Relaxed crystal structures

RuSbTe4 (P63/mmc), relaxed in r2SCAN+rVV10:
{"group": "P6_3/mmc", "cell": {"a": 3.913, "c": 25.148}, "sites": [["Ru", "2b", 0, 0, 0.25], ["Sb", "2a", 0, 0, 0], ["Te", "4f", "1/3", "2/3", 0.0765], ["Te", "4f", "1/3", "2/3", 0.6901]]}

RuSbTe4 (P21/c), relaxed in r2SCAN+rVV10:
{"group": "P2_1/c", "cell": {"a": 7.277, "b": 6.707, "c": 6.73, "beta": 90.43}, "sites": [["Ru", "2a", 0, 0, 0], ["Sb", "2d", 0.5, 0, 0.5], ["Te", "4e", 0.0941, 0.1373, 0.3612], ["Te", "4e", 0.3345, 0.6015, 0.3991]]}

RuSbTe4 (P1), relaxed in r2SCAN+rVV10:
{"group": "P1", "cell": {"a": 7.531, "b": 7.531, "c": 40.503, "alpha": 90.22, "beta": 87.21, "gamma": 63.37}, "sites": [["Ru", "1a", 0, 0, 0], ["Ru", "1a", 0.4981, 0.5025, 0.0002], ["Ru", "1a", -0.0214, 0.5148, 0.0668], ["Ru", "1a", 0.4793, 0.0153, 0.0658], ["Ru", "1a", -0.0442, 0.0266, 0.1329], ["Ru", "1a", 0.4565, 0.5261, 0.1329], ["Ru", "1a", -0.0658, 0.5375, 0.1989], ["Ru", "1a", 0.4334, 0.038, 0.199], ["Ru", "1a", -0.0885, 0.0497, 0.266], ["Ru", "1a", 0.4112, 0.5491, 0.2651], ["Ru", "1a", -0.1148, 0.5595, 0.3318], ["Ru", "1a", 0.3878, 0.0575, 0.3316], ["Te", "1a", 0.8749, 0.7737, 0.9732], ["Te", "1a", 0.2826, 0.3668, 0.9731], ["Te", "1a", 0.7823, 0.8385, 0.1038], ["Te", "1a", 0.2833, 0.3376, 0.1038], ["Te", "1a", 0.7393, 0.862, 0.236], ["Te", "1a", 0.2361, 0.3598, 0.2369], ["Te", "1a", 0.6769, 0.8739, 0.374], ["Te", "1a", 0.1641, 0.3577, 0.3742], ["Te", "1a", 0.3215, 0.7986, 0.9578], ["Te", "1a", 0.8054, 0.2859, 0.9576], ["Te", "1a", 0.2866, 0.8381, 0.0958], ["Te", "1a", 0.7846, 0.3351, 0.0949], ["Te", "1a", 0.2402, 0.86, 0.228], ["Te", "1a", 0.7411, 0.3591, 0.228], ["Te", "1a", 0.2476, 0.8375, 0.3587], ["Te", "1a", 0.6545, 0.4299, 0.3586], ["Te", "1a", 0.1721, 0.1908, 0.0288], ["Te", "1a", 0.6741, 0.6891, 0.0289], ["Te", "1a", 0.1297, 0.2146, 0.1615], ["Te", "1a", 0.63, 0.7148, 0.1615], ["Te", "1a", 0.0831, 0.2367, 0.2955], ["Te", "1a", 0.5882, 0.74, 0.2928], ["Te", "1a", 0.6711, 0.1919, 0.0363], ["Te", "1a", 0.1742, 0.6964, 0.039], ["Te", "1a", 0.6267, 0.2162, 0.1703], ["Te", "1a", 0.1271, 0.7163, 0.1703], ["Te", "1a", 0.5792, 0.2383, 0.3029], ["Te", "1a", 0.0809, 0.7364, 0.303], ["Te", "1a", -0.0988, 0.0997, 0.396], ["Te", "1a", 0.551, 0.0265, 0.9358], ["Te", "1a", 0.2671, 0.0574, 0.4552], ["Te", "1a", 0.5823, 0.4078, 0.4564], ["Te", "1a", 0.9357, 0.7249, 0.4554], ["Sb", "1a", 0.5851, 0.0658, 0.4964], ["Sb", "1a", 0.9169, 0.4002, 0.4962], ["Sb", "1a", 0.2429, 0.7423, 0.4963], ["Te", "1a", 0.9079, 0.0697, 0.5436], ["Te", "1a", 0.247, 0.3937, 0.5435], ["Te", "1a", 0.583, 0.7299, 0.5434], ["Sb", "1a", 0.2386, 0.0648, 0.591], ["Sb", "1a", 0.5693, 0.3989, 0.5912], ["Sb", "1a", 0.9053, 0.7292, 0.591], ["Te", "1a", 0.5625, 0.0661, 0.6315], ["Te", "1a", 0.8962, 0.4001, 0.6315], ["Te", "1a", 0.2293, 0.7329, 0.6317], ["Te", "1a", 0.8906, 0.0609, 0.7003], ["Te", "1a", 0.2234, 0.3939, 0.7001], ["Te", "1a", 0.5569, 0.727, 0.7002], ["Sb", "1a", 0.213, 0.0633, 0.7408], ["Sb", "1a", 0.5487, 0.3966, 0.7408], ["Sb", "1a", 0.8828, 0.7269, 0.7406], ["Te", "1a", 0.5455, 0.058, 0.7882], ["Te", "1a", 0.8697, 0.3969, 0.7883], ["Te", "1a", 0.2059, 0.7329, 0.7884], ["Sb", "1a", 0.8682, 0.0589, 0.8356], ["Sb", "1a", 0.2104, 0.3849, 0.8355], ["Sb", "1a", 0.5338, 0.7273, 0.8354], ["Te", "1a", 0.1862, 0.0709, 0.8764], ["Te", "1a", 0.5185, 0.4024, 0.8766], ["Te", "1a", 0.8692, 0.7178, 0.8754]]}

RuSbTe4 (P2/m), no spin, relaxed in r2SCAN+rVV10:
{"group": "P2/m", "cell": {"a": 6.431, "b": 4.024, "c": 83.083, "beta": 89.47}, "sites": [["Ru", "1a", 0, 0, 0], ["Ru", "2n", 0.4962, 0.5, 0.0319], ["Ru", "2m", 0.9925, 0, 0.0639], ["Ru", "2n", 0.4884, 0.5, 0.0958], ["Ru", "2m", 0.9853, 0, 0.1277], ["Ru", "2n", 0.4791, 0.5, 0.1597], ["Ru", "2m", 0.9824, 0, 0.1914], ["Te", "2m", 0.365, 0, 0.014], ["Te", "2n", 0.8646, 0.5, 0.0179], ["Te", "2m", 0.3573, 0, 0.0779], ["Te", "2n", 0.857, 0.5, 0.0818], ["Te", "2m", 0.6273, 0, 0.0499], ["Te", "2n", 0.1279, 0.5, 0.046], ["Te", "2m", 0.3493, 0, 0.1419], ["Te", "2n", 0.848, 0.5, 0.1458], ["Te", "2m", 0.6197, 0, 0.1138], ["Te", "2n", 0.1206, 0.5, 0.1099], ["Te", "2m", 0.3409, 0, 0.2052], ["Te", "2n", 0.9013, 0.5, 0.2124], ["Te", "2m", 0.612, 0, 0.1783], ["Te", "2n", 0.112, 0.5, 0.1737], ["Sb", "2m", 0.6541, 0, 0.2374], ["Sb", "2n", 0.6473, 0.5, 0.281], ["Sb", "2m", 0.6343, 0, 0.3245], ["Sb", "2n", 0.6211, 0.5, 0.3683], ["Sb", "2m", 0.5968, 0, 0.4121], ["Sb", "2n", 0.5542, 0.5, 0.456], ["Sb", "1g", 0.5, 0, 0.5], ["Te", "2n", 0.3689, 0.5, 0.2491], ["Te", "2m", 0.9372, 0, 0.2636], ["Te", "2m", 0.3557, 0, 0.2943], ["Te", "2n", 0.9242, 0.5, 0.3091], ["Te", "2n", 0.344, 0.5, 0.3392], ["Te", "2m", 0.9119, 0, 0.3535], ["Te", "2m", 0.3269, 0, 0.3832], ["Te", "2n", 0.8931, 0.5, 0.3983], ["Te", "2n", 0.2945, 0.5, 0.4267], ["Te", "2m", 0.8596, 0, 0.443], ["Te", "2m", 0.2439, 0, 0.4697], ["Te", "2n", 0.8117, 0.5, 0.487]]}

SbTe2 (C2/m), no spin, relaxed in r2SCAN+rVV10:
{"group": "C2/m", "cell": {"a": 7.67, "b": 4.161, "c": 5.964, "beta": 95.9}, "sites": [["Sb", "2a", 0, 0, 0], ["Te", "4i", 0.3462, 0, 0.3031]]}

RuSbTe4 (Pm), relaxed in r2SCAN+rVV10:
{"group": "Pm", "cell": {"a": 8.34, "b": 4.11, "c": 58.422, "beta": 89.33}, "sites": [["Ru", "1a", 0, 0, 0], ["Ru", "1b", 0.5032, 0.5, 0.0031], ["Ru", "1a", 0.4011, 0, 0.0711], ["Ru", "1b", 0.9023, 0.5, 0.0707], ["Ru", "1a", 0.7979, 0, 0.1405], ["Ru", "1b", 0.2977, 0.5, 0.1405], ["Ru", "1a", 0.1955, 0, 0.21], ["Ru", "1b", 0.6956, 0.5, 0.21], ["Ru", "1a", 0.5923, 0, 0.2794], ["Ru", "1b", 0.0911, 0.5, 0.2798], ["Ru", "1a", -0.0064, 0, 0.3505], ["Ru", "1b", 0.4898, 0.5, 0.3474], ["Te", "1b", 0.1938, 0.5, 0.0109], ["Te", "1b", 0.8105, 0.5, 0.9921], ["Te", "1a", 0.5343, 0, 0.0306], ["Te", "1a", 0.4722, 0, 0.9742], ["Te", "1b", 0.5922, 0.5, 0.081], ["Te", "1b", 0.2104, 0.5, 0.0607], ["Te", "1a", 0.931, 0, 0.0994], ["Te", "1a", 0.8723, 0, 0.042], ["Te", "1b", -0.0113, 0.5, 0.1505], ["Te", "1b", 0.607, 0.5, 0.1304], ["Te", "1a", 0.3286, 0, 0.1691], ["Te", "1a", 0.2667, 0, 0.1119], ["Te", "1b", 0.3863, 0.5, 0.2201], ["Te", "1b", 0.0046, 0.5, 0.2], ["Te", "1a", 0.7267, 0, 0.2386], ["Te", "1a", 0.6647, 0, 0.1814], ["Te", "1b", 0.783, 0.5, 0.2898], ["Te", "1b", 0.4011, 0.5, 0.2695], ["Te", "1a", 0.1211, 0, 0.3085], ["Te", "1a", 0.0623, 0, 0.2511], ["Te", "1b", 0.1829, 0.5, 0.3584], ["Te", "1b", 0.7995, 0.5, 0.3396], ["Te", "1a", 0.5215, 0, 0.3763], ["Te", "1a", 0.4591, 0, 0.3199], ["Te", "1a", 0.8652, 0, 0.3945], ["Te", "1b", 0.2831, 0.5, 0.4063], ["Sb", "1a", 0.1173, 0, 0.4301], ["Sb", "1b", 0.67, 0.5, 0.4243], ["Te", "1a", 0.4915, 0, 0.4554], ["Te", "1b", 0.9087, 0.5, 0.4595], ["Sb", "1a", 0.7397, 0, 0.4899], ["Sb", "1b", 0.272, 0.5, 0.4917], ["Te", "1a", 0.0997, 0, 0.5169], ["Te", "1b", 0.5578, 0.5, 0.5188], ["Te", "1a", 0.4285, 0, 0.5619], ["Te", "1b", 0.9334, 0.5, 0.5612], ["Te", "1a", 0.7827, 0, 0.5912], ["Te", "1b", 0.2867, 0.5, 0.5922], ["Te", "1a", 0.067, 0, 0.621], ["Te", "1b", 0.5761, 0.5, 0.6215], ["Te", "1a", 0.3192, 0, 0.6623], ["Te", "1b", 0.8564, 0.5, 0.6624], ["Sb", "1a", 0.6816, 0, 0.6918], ["Sb", "1b", 0.154, 0.5, 0.6885], ["Te", "1a", 0.9402, 0, 0.7242], ["Te", "1b", 0.497, 0.5, 0.723], ["Sb", "1a", 0.2906, 0, 0.7594], ["Sb", "1b", 0.7593, 0.5, 0.7549], ["Te", "1a", 0.585, 0, 0.7846], ["Te", "1b", 0.1229, 0.5, 0.7852], ["Te", "1a", 0.8928, 0, 0.8327], ["Te", "1b", 0.4405, 0.5, 0.8331], ["Sb", "1a", 0.2619, 0, 0.8609], ["Sb", "1b", 0.7306, 0.5, 0.859], ["Te", "1a", 0.5074, 0, 0.8953], ["Te", "1b", 0.0881, 0.5, 0.8915], ["Sb", "1a", 0.8776, 0, 0.92], ["Sb", "1b", 0.325, 0.5, 0.9268], ["Te", "1a", 0.1293, 0, 0.9561], ["Te", "1b", 0.7135, 0.5, 0.9442]]}

RuSbTe4 (C2/m), relaxed in r2SCAN+rVV10:
{"group": "C2/m", "cell": {"a": 15.807, "b": 8.098, "c": 5.468, "beta": 87.01}, "sites": [["Ru", "4g", 0, 0.2563, 0], ["Sb", "4i", 0.9603, 0, 0.2745], ["Te", "8j", 0.1493, 0.2842, 0.1662], ["Te", "4i", 0.1979, 0, 0.4466], ["Te", "4i", 0.4391, 0, 0.2999]]}

RuSbTe4 (Pm), relaxed in r2SCAN+rVV10:
{"group": "Pm", "cell": {"a": 10.586, "b": 4.085, "c": 47.275, "beta": 89.31}, "sites": [["Ru", "1b", 0.25, 0.5, 0], ["Ru", "1b", 0.7507, 0.5, 0.0005], ["Ru", "1a", -0.0032, 0, 0.0684], ["Ru", "1a", 0.496, 0, 0.0683], ["Ru", "1b", 0.2428, 0.5, 0.1361], ["Ru", "1b", 0.7427, 0.5, 0.1361], ["Ru", "1a", -0.011, 0, 0.2039], ["Ru", "1a", 0.4891, 0, 0.2039], ["Ru", "1b", 0.235, 0.5, 0.2716], ["Ru", "1b", 0.736, 0.5, 0.2716], ["Ru", "1a", -0.0205, 0, 0.34], ["Ru", "1a", 0.482, 0, 0.3393], ["Te", "1a", 0.1115, 0, 0.9816], ["Te", "1a", 0.6094, 0, 0.9817], ["Te", "1a", 0.3901, 0, 0.0181], ["Te", "1a", 0.8915, 0, 0.0185], ["Te", "1b", 0.1374, 0.5, 0.0501], ["Te", "1b", 0.6364, 0.5, 0.0503], ["Te", "1b", 0.3557, 0.5, 0.0862], ["Te", "1b", 0.8562, 0.5, 0.0863], ["Te", "1a", 0.1045, 0, 0.1181], ["Te", "1a", 0.6042, 0, 0.118], ["Te", "1a", 0.3813, 0, 0.1541], ["Te", "1a", 0.8812, 0, 0.1541], ["Te", "1b", 0.1294, 0.5, 0.1858], ["Te", "1b", 0.6294, 0.5, 0.1858], ["Te", "1b", 0.3486, 0.5, 0.2218], ["Te", "1b", 0.8487, 0.5, 0.2218], ["Te", "1a", 0.0968, 0, 0.2536], ["Te", "1a", 0.5975, 0, 0.2536], ["Te", "1a", 0.374, 0, 0.2895], ["Te", "1a", 0.8745, 0, 0.2898], ["Te", "1b", 0.1227, 0.5, 0.3217], ["Te", "1b", 0.6244, 0.5, 0.3215], ["Te", "1b", 0.3387, 0.5, 0.3574], ["Te", "1b", 0.839, 0.5, 0.3581], ["Te", "1a", 0.0902, 0, 0.3893], ["Te", "1a", 0.6006, 0, 0.3867], ["Te", "1b", 0.4819, 0.5, 0.4218], ["Te", "1b", 0.3705, 0.5, 0.951], ["Te", "1b", 0.8788, 0.5, 0.9546], ["Te", "1a", 0.7749, 0, 0.9177], ["Te", "1a", 0.3047, 0, 0.4685], ["Te", "1a", 0.7124, 0, 0.5005], ["Te", "1a", 0.9045, 0, 0.4341], ["Sb", "1b", 0.5223, 0.5, 0.489], ["Sb", "1b", 0.0912, 0.5, 0.4528], ["Te", "1b", 0.4043, 0.5, 0.5465], ["Te", "1b", 0.806, 0.5, 0.5804], ["Te", "1b", 0.0046, 0.5, 0.5115], ["Sb", "1a", 0.6222, 0, 0.5648], ["Sb", "1a", 0.1973, 0, 0.5278], ["Te", "1a", 0.4954, 0, 0.6226], ["Te", "1a", 0.8927, 0, 0.6568], ["Te", "1a", 0.0922, 0, 0.5901], ["Sb", "1b", 0.6998, 0.5, 0.642], ["Sb", "1b", 0.272, 0.5, 0.6091], ["Te", "1b", 0.5834, 0.5, 0.7014], ["Te", "1b", -0.012, 0.5, 0.7332], ["Te", "1b", 0.1825, 0.5, 0.6682], ["Sb", "1a", 0.8098, 0, 0.7164], ["Sb", "1a", 0.3742, 0, 0.686], ["Te", "1a", 0.6691, 0, 0.7808], ["Te", "1a", 0.0871, 0, 0.8112], ["Te", "1a", 0.2707, 0, 0.7443], ["Sb", "1b", 0.9021, 0.5, 0.799], ["Sb", "1b", 0.4574, 0.5, 0.7635], ["Te", "1b", 0.7763, 0.5, 0.8551], ["Te", "1b", 0.1636, 0.5, 0.9024], ["Te", "1b", 0.3708, 0.5, 0.8221], ["Sb", "1a", 0.0046, 0, 0.8779], ["Sb", "1a", 0.5687, 0, 0.8376]]}

RuSbTe4 (Pca21), relaxed in r2SCAN+rVV10:
{"group": "Pca2_1", "cell": {"a": 6.354, "b": 48.956, "c": 6.368}, "sites": [["Ru", "4a", 0.5, 0.0329, 0], ["Ru", "4a", 0.0001, 0.0986, -0.0002], ["Ru", "4a", 0.4975, 0.1648, -0.0022], ["Te", "4a", 0.3736, 0.0161, 0.3731], ["Te", "4a", 0.6264, 0.0497, 0.627], ["Te", "4a", 0.1265, 0.0818, 0.6272], ["Te", "4a", 0.8742, 0.1155, 0.3734], ["Te", "4a", 0.3755, 0.1476, 0.3725], ["Te", "4a", 0.6289, 0.181, 0.6288], ["Te", "4a", 0.1723, 0.2133, 0.5594], ["Te", "4a", 0.8065, 0.247, 0.6629], ["Sb", "4a", -0.0201, 0.3035, 0.6833], ["Te", "4a", 0.5067, 0.3062, 0.6845], ["Te", "4a", 0.0142, 0.3693, 0.6822], ["Sb", "4a", 0.497, 0.3699, 0.6821], ["Sb", "4a", -0.0003, 0.4358, 0.6775], ["Te", "4a", 0.5042, 0.4323, 0.6759], ["Te", "4a", -0.0004, 0.4968, 0.6758]]}

RuSbTe4 (P2/m), relaxed in r2SCAN+rVV10:
{"group": "P2/m", "cell": {"a": 6.433, "b": 4.039, "c": 82.302, "beta": 89.2}, "sites": [["Ru", "1a", 0, 0, 0], ["Ru", "2n", 0.4942, 0.5, 0.0322], ["Ru", "2m", -0.0114, 0, 0.0644], ["Ru", "2n", 0.4826, 0.5, 0.0966], ["Ru", "2m", -0.0224, 0, 0.1287], ["Ru", "2n", 0.4707, 0.5, 0.161], ["Ru", "2m", -0.0335, 0, 0.193], ["Te", "2m", 0.3642, 0, 0.0141], ["Te", "2n", 0.8635, 0.5, 0.018], ["Te", "2m", 0.3526, 0, 0.0785], ["Te", "2n", 0.852, 0.5, 0.0824], ["Te", "2m", 0.6243, 0, 0.0502], ["Te", "2n", 0.1251, 0.5, 0.0463], ["Te", "2m", 0.3403, 0, 0.143], ["Te", "2n", 0.8402, 0.5, 0.1469], ["Te", "2m", 0.6128, 0, 0.1147], ["Te", "2n", 0.1139, 0.5, 0.1107], ["Te", "2m", 0.3286, 0, 0.2066], ["Te", "2n", 0.8782, 0.5, 0.2138], ["Te", "2m", 0.6043, 0, 0.1793], ["Te", "2n", 0.1006, 0.5, 0.1751], ["Sb", "2n", 0.4874, 0.5, 0.2325], ["Sb", "2m", 0.3912, 0, 0.2793], ["Sb", "2n", 0.402, 0.5, 0.3232], ["Sb", "2m", 0.4128, 0, 0.3676], ["Sb", "2n", 0.4368, 0.5, 0.4117], ["Sb", "2m", 0.467, 0, 0.4559], ["Sb", "1h", 0.5, 0.5, 0.5], ["Te", "2m", 0.714, 0, 0.2513], ["Te", "2n", 0.1335, 0.5, 0.2631], ["Te", "2n", 0.687, 0.5, 0.2943], ["Te", "2m", 0.111, 0, 0.3088], ["Te", "2m", 0.69, 0, 0.338], ["Te", "2n", 0.1202, 0.5, 0.3536], ["Te", "2n", 0.7106, 0.5, 0.3817], ["Te", "2m", 0.1382, 0, 0.3982], ["Te", "2m", 0.7362, 0, 0.4256], ["Te", "2n", 0.1673, 0.5, 0.4422], ["Te", "2n", 0.7677, 0.5, 0.4696], ["Te", "2m", 0.1986, 0, 0.4863]]}

RuSbTe4 (P2/m), relaxed in r2SCAN+rVV10:
{"group": "P2/m", "cell": {"a": 6.416, "b": 4.032, "c": 83.166, "beta": 91.72}, "sites": [["Ru", "1a", 0, 0, 0], ["Ru", "2n", 0.5124, 0.5, 0.0319], ["Ru", "2m", 0.0248, 0, 0.0638], ["Ru", "2n", 0.537, 0.5, 0.0957], ["Ru", "2m", 0.0504, 0, 0.1276], ["Ru", "2n", 0.5614, 0.5, 0.1595], ["Ru", "2m", 0.0801, 0, 0.192], ["Te", "2m", 0.3723, 0, 0.014], ["Te", "2n", 0.8738, 0.5, 0.0179], ["Te", "2m", 0.3971, 0, 0.0779], ["Te", "2n", 0.8986, 0.5, 0.0817], ["Te", "2m", 0.6524, 0, 0.0498], ["Te", "2n", 0.151, 0.5, 0.0459], ["Te", "2m", 0.4218, 0, 0.1417], ["Te", "2n", 0.9238, 0.5, 0.1457], ["Te", "2m", 0.6776, 0, 0.1137], ["Te", "2n", 0.176, 0.5, 0.1098], ["Te", "2m", 0.4455, 0, 0.2051], ["Te", "2n", 0.9499, 0.5, 0.2105], ["Te", "2m", 0.6999, 0, 0.1776], ["Te", "2n", 0.2008, 0.5, 0.1737], ["Sb", "2n", 0.2869, 0.5, 0.2378], ["Sb", "2m", 0.2902, 0, 0.2814], ["Sb", "2n", 0.3095, 0.5, 0.325], ["Sb", "2m", 0.3345, 0, 0.3685], ["Sb", "2n", 0.3694, 0.5, 0.4121], ["Sb", "2m", 0.428, 0, 0.456], ["Sb", "1h", 0.5, 0.5, 0.5], ["Te", "2m", 0.589, 0, 0.2493], ["Te", "2n", -0.0131, 0.5, 0.2623], ["Te", "2n", 0.5824, 0.5, 0.294], ["Te", "2m", 0.0172, 0, 0.3084], ["Te", "2m", 0.6049, 0, 0.339], ["Te", "2n", 0.0392, 0.5, 0.3534], ["Te", "2n", 0.6326, 0.5, 0.3833], ["Te", "2m", 0.0698, 0, 0.3982], ["Te", "2m", 0.6764, 0, 0.4267], ["Te", "2n", 0.1173, 0.5, 0.4431], ["Te", "2n", 0.7445, 0.5, 0.4695], ["Te", "2m", 0.1805, 0, 0.4873]]}

RuSbTe4 (P2/m), no spin, relaxed in r2SCAN+rVV10:
{"group": "P2/m", "cell": {"a": 6.418, "b": 4.025, "c": 32.691, "beta": 85.55}, "sites": [["Ru", "1a", 0, 0, 0], ["Ru", "2n", 0.4676, 0.5, 0.0813], ["Ru", "2m", 0.9405, 0, 0.1641], ["Te", "2m", 0.3524, 0, 0.0357], ["Te", "2n", 0.8489, 0.5, 0.046], ["Te", "2m", 0.5808, 0, 0.1275], ["Te", "2n", 0.087, 0.5, 0.1175], ["Te", "2m", 0.2877, 0, 0.1975], ["Te", "2n", 0.7832, 0.5, 0.2112], ["Sb", "2n", 0.0912, 0.5, 0.2802], ["Sb", "2m", 0.0357, 0, 0.3906], ["Sb", "1f", 0, 0.5, 0.5], ["Te", "2m", 0.3737, 0, 0.3107], ["Te", "2n", 0.761, 0.5, 0.3435], ["Te", "2n", 0.3107, 0.5, 0.424], ["Te", "2m", 0.7265, 0, 0.4608]]}

RuSbTe4 (P21/m), relaxed in r2SCAN+rVV10:
{"group": "P2_1/m", "cell": {"a": 6.488, "b": 4.04, "c": 51.68, "beta": 93.44}, "sites": [["Ru", "2e", 0.1665, 0.25, 0.0282], ["Ru", "2e", 0.2224, 0.25, 0.1297], ["Ru", "2e", 0.2613, 0.25, 0.8191], ["Ru", "2e", 0.3036, 0.25, 0.9219], ["Sb", "2e", 0.0168, 0.25, 0.3458], ["Sb", "2e", 0.0688, 0.25, 0.7236], ["Sb", "2e", 0.7347, 0.25, 0.5118], ["Sb", "2e", 0.9389, 0.25, 0.5852], ["Te", "2e", 0.1548, 0.25, 0.5304], ["Te", "2e", 0.243, 0.25, 0.2967], ["Te", "2e", 0.2906, 0.25, 0.6779], ["Te", "2e", 0.3634, 0.25, 0.447], ["Te", "2e", 0.5441, 0.25, 0.0493], ["Te", "2e", 0.597, 0.25, 0.1522], ["Te", "2e", 0.6155, 0.25, 0.2525], ["Te", "2e", 0.6017, 0.25, 0.7961], ["Te", "2e", 0.6578, 0.25, 0.8987], ["Te", "2e", 0.6843, 0.25, 0.6299], ["Te", "2e", 0.7662, 0.25, 0.3944], ["Te", "2e", 0.7952, 0.25, 0.0046], ["Te", "2e", 0.844, 0.25, 0.1075], ["Te", "2e", 0.8875, 0.25, 0.2109], ["Te", "2e", 0.8949, 0.25, 0.8405], ["Te", "2e", 0.9471, 0.25, 0.9431]]}

RuSbTe4 (Pm), no spin, relaxed in r2SCAN+rVV10:
{"group": "Pm", "cell": {"a": 6.445, "b": 4.031, "c": 83.246, "beta": 90.88}, "sites": [["Ru", "1a", 0, 0, 0], ["Ru", "1b", 0.5063, 0.5, 0.0318], ["Ru", "1b", 0.4937, 0.5, 0.9682], ["Ru", "1a", 0.0128, 0, 0.0637], ["Ru", "1a", 0.9872, 0, 0.9363], ["Ru", "1b", 0.5188, 0.5, 0.0955], ["Ru", "1b", 0.4812, 0.5, 0.9045], ["Ru", "1a", 0.0258, 0, 0.1273], ["Ru", "1a", 0.9742, 0, 0.8727], ["Ru", "1b", 0.5294, 0.5, 0.1591], ["Ru", "1b", 0.4706, 0.5, 0.8409], ["Ru", "1a", 0.0431, 0, 0.191], ["Ru", "1a", 0.9572, 0, 0.809], ["Te", "1a", 0.3693, 0, 0.014], ["Te", "1a", 0.6307, 0, 0.986], ["Te", "1b", 0.8701, 0.5, 0.0179], ["Te", "1b", 0.1299, 0.5, 0.9821], ["Te", "1a", 0.3817, 0, 0.0777], ["Te", "1a", 0.6183, 0, 0.9223], ["Te", "1b", 0.8828, 0.5, 0.0816], ["Te", "1b", 0.1172, 0.5, 0.9184], ["Te", "1a", 0.6432, 0, 0.0497], ["Te", "1a", 0.3567, 0, 0.9503], ["Te", "1b", 0.1426, 0.5, 0.0458], ["Te", "1b", 0.8574, 0.5, 0.9542], ["Te", "1a", 0.3943, 0, 0.1414], ["Te", "1a", 0.6057, 0, 0.8586], ["Te", "1b", 0.8949, 0.5, 0.1454], ["Te", "1b", 0.1051, 0.5, 0.8546], ["Te", "1a", 0.6562, 0, 0.1134], ["Te", "1a", 0.3438, 0, 0.8866], ["Te", "1b", 0.1556, 0.5, 0.1095], ["Te", "1b", 0.8444, 0.5, 0.8905], ["Te", "1a", 0.3987, 0, 0.2053], ["Te", "1a", 0.602, 0, 0.7946], ["Te", "1b", 0.9107, 0.5, 0.2096], ["Te", "1b", 0.0903, 0.5, 0.7905], ["Te", "1a", 0.6642, 0, 0.1776], ["Te", "1a", 0.336, 0, 0.8224], ["Te", "1b", 0.168, 0.5, 0.1732], ["Te", "1b", 0.832, 0.5, 0.8269], ["Te", "1b", 0.2075, 0.5, 0.2355], ["Te", "1b", 0.792, 0.5, 0.7646], ["Sb", "1a", 0.8988, 0, 0.2505], ["Sb", "1a", 0.1025, 0, 0.7497], ["Te", "1b", 0.6001, 0.5, 0.2627], ["Te", "1b", 0.4011, 0.5, 0.7377], ["Te", "1a", 0.1544, 0, 0.2785], ["Te", "1a", 0.8461, 0, 0.7217], ["Sb", "1b", 0.8638, 0.5, 0.2944], ["Sb", "1b", 0.1363, 0.5, 0.7056], ["Te", "1a", 0.5795, 0, 0.3084], ["Te", "1a", 0.4221, 0, 0.692], ["Te", "1b", 0.1545, 0.5, 0.3225], ["Te", "1b", 0.8459, 0.5, 0.6778], ["Sb", "1a", 0.8714, 0, 0.3379], ["Sb", "1a", 0.1298, 0, 0.6621], ["Te", "1b", 0.5889, 0.5, 0.3529], ["Te", "1b", 0.4109, 0.5, 0.6473], ["Te", "1a", 0.163, 0, 0.3669], ["Te", "1a", 0.8371, 0, 0.6336], ["Sb", "1b", 0.8793, 0.5, 0.3813], ["Sb", "1b", 0.118, 0.5, 0.6184], ["Te", "1a", 0.5953, 0, 0.3973], ["Te", "1a", 0.3999, 0, 0.603], ["Te", "1b", 0.1655, 0.5, 0.4121], ["Te", "1b", 0.8248, 0.5, 0.5889], ["Sb", "1a", 0.1087, 0, 0.5749], ["Te", "1b", 0.3928, 0.5, 0.5585], ["Te", "1a", 0.8234, 0, 0.5437], ["Sb", "1a", 0.8838, 0, 0.4247], ["Te", "1b", 0.601, 0.5, 0.4447], ["Te", "1a", 0.1353, 0, 0.459], ["Sb", "1a", 0.7239, 0, 0.4704], ["Sb", "1b", 0.105, 0.5, 0.5314], ["Te", "1a", 0.389, 0, 0.5107], ["Te", "1b", 0.8565, 0.5, 0.4964], ["Sb", "1b", 0.2699, 0.5, 0.4853]]}
